Relaxed structures: Fm-3m Au(111) on Fm-3m Li2S(111)

13 cells of Au(111) on 7 of Li2S(111), with [4-1-3] along [2-31]; the film is strained by +1.0% and +1.0% in the plane and −1.4% along its normal. The learned potential PET-MAD placed the film on the substrate, for up to three pairs of terminations. DFT then relaxed up to 6 Å on each side of the interface, with the rest of the substrate held and the rest of the film rigid, and the same atoms of each slab alone.

The interface (Au65Li84S42), relaxed in r2SCAN+rVV10:
191
Lattice="-2.001 10.3977 0 -8.0042 -6.9318 0 0 0 43.2" pbc="T T F"
Li -6 -3.464 6.859
Li -8.001 0.002 6.859
Li -3.998 0.002 6.859
Li -10.002 3.468 6.859
Li -6 3.468 6.859
Li -1.997 3.468 6.859
Li -3.998 6.934 6.859
S -8.001 -2.309 7.52
S -3.998 -2.309 7.52
S -6 1.157 7.52
S -1.998 1.157 7.52
S -8.001 4.623 7.52
S -3.998 4.623 7.52
S -1.997 8.089 7.52
Li -8 -4.619 8.365
Li -5.999 -1.153 8.365
Li -1.997 -1.153 8.365
Li -8 2.313 8.365
Li -3.998 2.313 8.365
Li -5.999 5.779 8.365
Li -1.997 5.779 8.365
Li -8.003 -2.311 9.976
Li -4.001 -2.311 9.976
Li -6.002 1.155 9.976
Li -2 1.155 9.976
Li -8.003 4.621 9.976
Li -4.001 4.621 9.976
Li -2 8.086 9.976
S -8.003 -4.621 10.804
S -6.002 -1.155 10.804
S -2 -1.155 10.804
S -8.003 2.311 10.804
S -4.001 2.311 10.804
S -6.002 5.777 10.804
S -2 5.777 10.804
Li -6.003 -3.466 11.604
Li -8.004 0 11.604
Li -4.002 0 11.604
Li 0 0 11.604
Li -6.003 3.466 11.604
Li -2.001 3.466 11.604
Li -4.002 6.932 11.604
Li -8.004 -4.621 13.238
Li -6.003 -1.155 13.238
Li -2.001 -1.155 13.238
Li -8.004 2.311 13.238
Li -4.002 2.311 13.238
Li -6.003 5.777 13.238
Li -2.001 5.777 13.238
S -6.003 -3.466 14.055
S -8.004 0 14.055
S -4.002 0 14.055
S 0 0 14.055
S -6.003 3.466 14.055
S -2.001 3.466 14.055
S -4.002 6.932 14.055
Li -8.004 -2.311 14.872
Li -4.002 -2.311 14.872
Li -6.003 1.155 14.872
Li -2.001 1.155 14.872
Li -8.004 4.621 14.872
Li -4.002 4.621 14.872
Li -2.001 8.087 14.872
Li -6.003 -3.466 16.506
Li -8.004 0 16.506
Li -4.002 0 16.506
Li 0 0 16.506
Li -6.003 3.466 16.506
Li -2.001 3.466 16.506
Li -4.002 6.932 16.506
S -8.004 -2.311 17.323
S -4.002 -2.311 17.323
S -6.003 1.155 17.323
S -2.001 1.155 17.323
S -8.004 4.621 17.323
S -4.002 4.621 17.323
S -2.001 8.087 17.323
Li -8.004 -4.621 18.14
Li -6.003 -1.155 18.14
Li -2.001 -1.155 18.14
Li -8.004 2.311 18.14
Li -4.002 2.311 18.14
Li -6.003 5.777 18.14
Li -2.001 5.777 18.14
Li -8.004 -2.311 19.773
Li -4.002 -2.311 19.773
Li -6.003 1.155 19.773
Li -2.001 1.155 19.773
Li -8.004 4.621 19.773
Li -4.002 4.621 19.773
Li -2.001 8.087 19.773
S -8.002 -4.617 20.593
S -6.003 -1.163 20.583
S -1.999 -1.159 20.593
S -8 2.316 20.585
S -4.009 2.313 20.594
S -6.005 5.775 20.597
S -2.007 5.777 20.58
Li -8.004 -6.928 21.395
Li -6.002 -3.468 21.39
Li -8.005 -0.001 21.37
Li -4.001 -0.003 21.396
Li -6.006 3.467 21.39
Li -2.007 3.466 21.394
Li -4.004 6.929 21.39
Li -8.006 -4.613 23.049
Li -5.999 -1.152 23.029
Li -8.017 2.312 23.029
Li -6.003 5.773 23.037
Li -2.003 5.769 23.023
Li -1.998 -1.16 23.056
Li -4.011 2.303 23.056
S -8.009 -0.003 23.796
S -4.013 -0.009 23.835
S -9.995 3.468 23.844
S -2.008 3.476 23.841
S -5.995 -3.468 23.888
S -6.017 3.473 23.894
S -4.006 6.916 23.871
Li -2.004 1.161 24.54
Li -8.02 -2.265 24.631
Li -4 -2.33 24.589
Li -6.054 1.119 24.616
Li -8.005 4.628 24.596
Li -4.009 4.628 24.6
Li -1.96 8.062 24.625
Au -6.208 3.935 26.749
Au -5.496 -3.755 26.756
Au -4.542 6.391 26.802
Au -7.2 -6.202 26.934
Au -6.691 -1.073 26.945
Au -7.934 1.562 26.929
Au -1.606 6.094 26.941
Au -8.389 -3.523 26.994
Au -3.789 -1.326 27.004
Au -4.977 1.307 27.029
Au -3.266 3.679 26.974
Au -2.879 8.768 27.027
Au -2.084 1.027 27.126
Au -3.93 -3.085 29.232
Au -4.708 4.706 29.216
Au -7.58 4.957 29.183
Au -6.805 -2.788 29.277
Au -5.165 -0.385 29.336
Au -8.07 -0.113 29.309
Au -0.476 1.752 29.341
Au -6.393 2.322 29.281
Au -9.283 2.538 29.312
Au -1.743 4.436 29.318
Au -3.008 7.05 29.292
Au -2.229 -0.684 29.36
Au -3.462 2.052 29.358
Au -6.975 -4.46 31.612
Au -5.281 -2.061 31.612
Au -8.206 -1.794 31.612
Au -0.664 0.072 31.612
Au -3.588 0.339 31.612
Au -6.513 0.605 31.612
Au -9.437 0.872 31.612
Au -1.895 2.738 31.612
Au -4.82 3.005 31.612
Au -7.744 3.272 31.612
Au -3.127 5.404 31.612
Au -6.051 5.671 31.612
Au -4.358 8.07 31.612
Au -7.126 -6.15 33.947
Au -5.433 -3.751 33.947
Au -8.357 -3.484 33.947
Au -3.739 -1.351 33.947
Au -6.664 -1.085 33.947
Au -2.046 1.048 33.947
Au -4.971 1.315 33.947
Au -7.895 1.581 33.947
Au -3.278 3.714 33.947
Au -6.202 3.981 33.947
Au -1.585 6.114 33.947
Au -4.509 6.38 33.947
Au -2.816 8.78 33.947
Au -3.894 -3.038 36.334
Au -6.819 -2.771 36.334
Au -2.201 -0.638 36.334
Au -5.126 -0.372 36.334
Au -8.05 -0.105 36.334
Au -0.508 1.761 36.334
Au -3.433 2.028 36.334
Au -6.357 2.294 36.334
Au -9.282 2.561 36.334
Au -1.739 4.427 36.334
Au -4.664 4.694 36.334
Au -7.589 4.96 36.334
Au -2.971 7.093 36.334

The strained slab of Fm-3m Au(111) alone (Au65), relaxed in r2SCAN+rVV10:
65
Lattice="-2.001 10.3977 0 -8.0042 -6.9318 0 0 0 23.04" pbc="T T F"
Au -7.173 -6.165 6.845
Au -5.481 -3.765 6.844
Au -8.405 -3.499 6.845
Au -3.789 -1.365 6.845
Au -6.713 -1.099 6.844
Au -2.094 1.034 6.846
Au -5.019 1.302 6.845
Au -7.943 1.567 6.844
Au -3.325 3.701 6.845
Au -6.25 3.967 6.844
Au -1.632 6.1 6.844
Au -4.558 6.366 6.844
Au -2.864 8.765 6.845
Au -3.931 -3.055 9.204
Au -6.855 -2.788 9.204
Au -2.238 -0.656 9.204
Au -5.163 -0.388 9.204
Au -8.087 -0.122 9.204
Au -0.544 1.744 9.204
Au -3.469 2.011 9.204
Au -6.394 2.278 9.204
Au -9.319 2.543 9.204
Au -1.775 4.41 9.204
Au -4.701 4.676 9.204
Au -7.625 4.943 9.204
Au -3.008 7.075 9.204
Au -6.997 -4.472 11.523
Au -5.303 -2.072 11.523
Au -8.228 -1.806 11.523
Au -0.686 0.06 11.523
Au -3.61 0.327 11.523
Au -6.535 0.594 11.523
Au -9.46 0.86 11.523
Au -1.917 2.727 11.523
Au -4.842 2.993 11.523
Au -7.766 3.26 11.523
Au -3.149 5.393 11.523
Au -6.073 5.659 11.523
Au -4.38 8.059 11.523
Au -7.148 -6.162 13.858
Au -5.455 -3.763 13.858
Au -8.379 -3.496 13.858
Au -3.761 -1.363 13.858
Au -6.686 -1.096 13.858
Au -2.068 1.036 13.858
Au -4.993 1.303 13.858
Au -7.917 1.57 13.858
Au -3.3 3.703 13.858
Au -6.224 3.969 13.858
Au -1.607 6.102 13.858
Au -4.531 6.369 13.858
Au -2.838 8.768 13.858
Au -3.917 -3.05 16.245
Au -6.841 -2.783 16.245
Au -2.223 -0.65 16.245
Au -5.148 -0.384 16.245
Au -8.073 -0.117 16.245
Au -0.53 1.749 16.245
Au -3.455 2.016 16.245
Au -6.379 2.283 16.245
Au -9.304 2.549 16.245
Au -1.762 4.415 16.245
Au -4.686 4.682 16.245
Au -7.611 4.949 16.245
Au -2.993 7.082 16.245
